Relaxed structures: Ti6N

Biaxial strain was applied to Ti6N in the (0001) plane. Positive strain is tensile. The atoms and the rest of the lattice relaxed, so that the only stress is the imposed one.

Ti6N (P-31m), relaxed in MS-PBEl (VASP):
{"group": "P-31m", "cell": {"a": 5.125, "c": 4.783}, "sites": [["N", "1a", 0, 0, 0], ["Ti", "6k", 0, 0.3279, 0.2601]]}

Ti6N (P-31m), +0.5% biaxial strain in the (0001) plane, relaxed in r2SCAN (our DFT code):
{"group": "P-31m", "cell": {"a": 5.141, "c": 4.739}, "sites": [["N", "1a", 0, 0, 0], ["Ti", "6k", 0, 0.3266, 0.2581]]}

Ti6N (P-31m), +0.5% biaxial strain in the (0001) plane, relaxed in PBEsol (our DFT code):
{"group": "P-31m", "cell": {"a": 5.091, "c": 4.693}, "sites": [["N", "1a", 0, 0, 0], ["Ti", "6k", 0, 0.3274, 0.2574]]}

Ti6N (P-31m), +0.5% biaxial strain in the (0001) plane, relaxed in MS-PBEl (VASP):
{"group": "P-31m", "cell": {"a": 5.151, "c": 4.77}, "sites": [["N", "1a", 0, 0, 0], ["Ti", "6k", 0, 0.3277, 0.2597]]}

Ti6N (P-31m), +0.5% biaxial strain in the (0001) plane, relaxed in HSE06 (our DFT code):
{"group": "P-31m", "cell": {"a": 5.116, "c": 4.72}, "sites": [["N", "1a", 0, 0, 0], ["Ti", "6k", 0, 0.3264, 0.26]]}

Ti6N (P-31m), +1% biaxial strain in the (0001) plane, relaxed in r2SCAN (our DFT code):
{"group": "P-31m", "cell": {"a": 5.166, "c": 4.724}, "sites": [["N", "1a", 0, 0, 0], ["Ti", "6k", 0, 0.3263, 0.2576]]}

Ti6N (P-31m), +1% biaxial strain in the (0001) plane, relaxed in PBEsol (our DFT code):
{"group": "P-31m", "cell": {"a": 5.116, "c": 4.676}, "sites": [["N", "1a", 0, 0, 0], ["Ti", "6k", 0, 0.3271, 0.257]]}

Ti6N (P-31m), +1% biaxial strain in the (0001) plane, relaxed in MS-PBEl (VASP):
{"group": "P-31m", "cell": {"a": 5.176, "c": 4.756}, "sites": [["N", "1a", 0, 0, 0], ["Ti", "6k", 0, 0.3275, 0.2592]]}

Ti6N (P-31m), +1% biaxial strain in the (0001) plane, relaxed in HSE06 (our DFT code):
{"group": "P-31m", "cell": {"a": 5.141, "c": 4.709}, "sites": [["N", "1a", 0, 0, 0], ["Ti", "6k", 0, 0.326, 0.2595]]}

Ti6N (P-31m), +1.5% biaxial strain in the (0001) plane, relaxed in r2SCAN (our DFT code):
{"group": "P-31m", "cell": {"a": 5.192, "c": 4.71}, "sites": [["N", "1a", 0, 0, 0], ["Ti", "6k", 0, 0.3259, 0.2571]]}

Ti6N (P-31m), +1.5% biaxial strain in the (0001) plane, relaxed in PBEsol (our DFT code):
{"group": "P-31m", "cell": {"a": 5.142, "c": 4.659}, "sites": [["N", "1a", 0, 0, 0], ["Ti", "6k", 0, 0.3268, 0.2565]]}

Ti6N (P-31m), +1.5% biaxial strain in the (0001) plane, relaxed in MS-PBEl (VASP):
{"group": "P-31m", "cell": {"a": 5.202, "c": 4.741}, "sites": [["N", "1a", 0, 0, 0], ["Ti", "6k", 0, 0.3273, 0.2585]]}

Ti6N (P-31m), +1.5% biaxial strain in the (0001) plane, relaxed in HSE06 (our DFT code):
{"group": "P-31m", "cell": {"a": 5.167, "c": 4.697}, "sites": [["N", "1a", 0, 0, 0], ["Ti", "6k", 0, 0.3256, 0.259]]}

Ti6N (P-31m), +1.5% biaxial strain in the (0001) plane, other dimensions held, relaxed in r2SCAN (our DFT code):
{"group": "P-31m", "cell": {"a": 5.192, "c": 4.752}, "sites": [["N", "1a", 0, 0, 0], ["Ti", "6k", 0, 0.3256, 0.2573]]}

Ti6N (P-31m), +1.5% biaxial strain in the (0001) plane, other dimensions held, relaxed in PBEsol (our DFT code):
{"group": "P-31m", "cell": {"a": 5.142, "c": 4.709}, "sites": [["N", "1a", 0, 0, 0], ["Ti", "6k", 0, 0.3263, 0.2566]]}

Ti6N (P-31m), +1.5% biaxial strain in the (0001) plane, other dimensions held, relaxed in MS-PBEl (VASP):
{"group": "P-31m", "cell": {"a": 5.202, "c": 4.783}, "sites": [["N", "1a", 0, 0, 0], ["Ti", "6k", 0, 0.3269, 0.2591]]}

Ti6N (P-31m), +1.5% biaxial strain in the (0001) plane, other dimensions held, relaxed in HSE06 (our DFT code):
{"group": "P-31m", "cell": {"a": 5.167, "c": 4.732}, "sites": [["N", "1a", 0, 0, 0], ["Ti", "6k", 0, 0.3254, 0.2591]]}
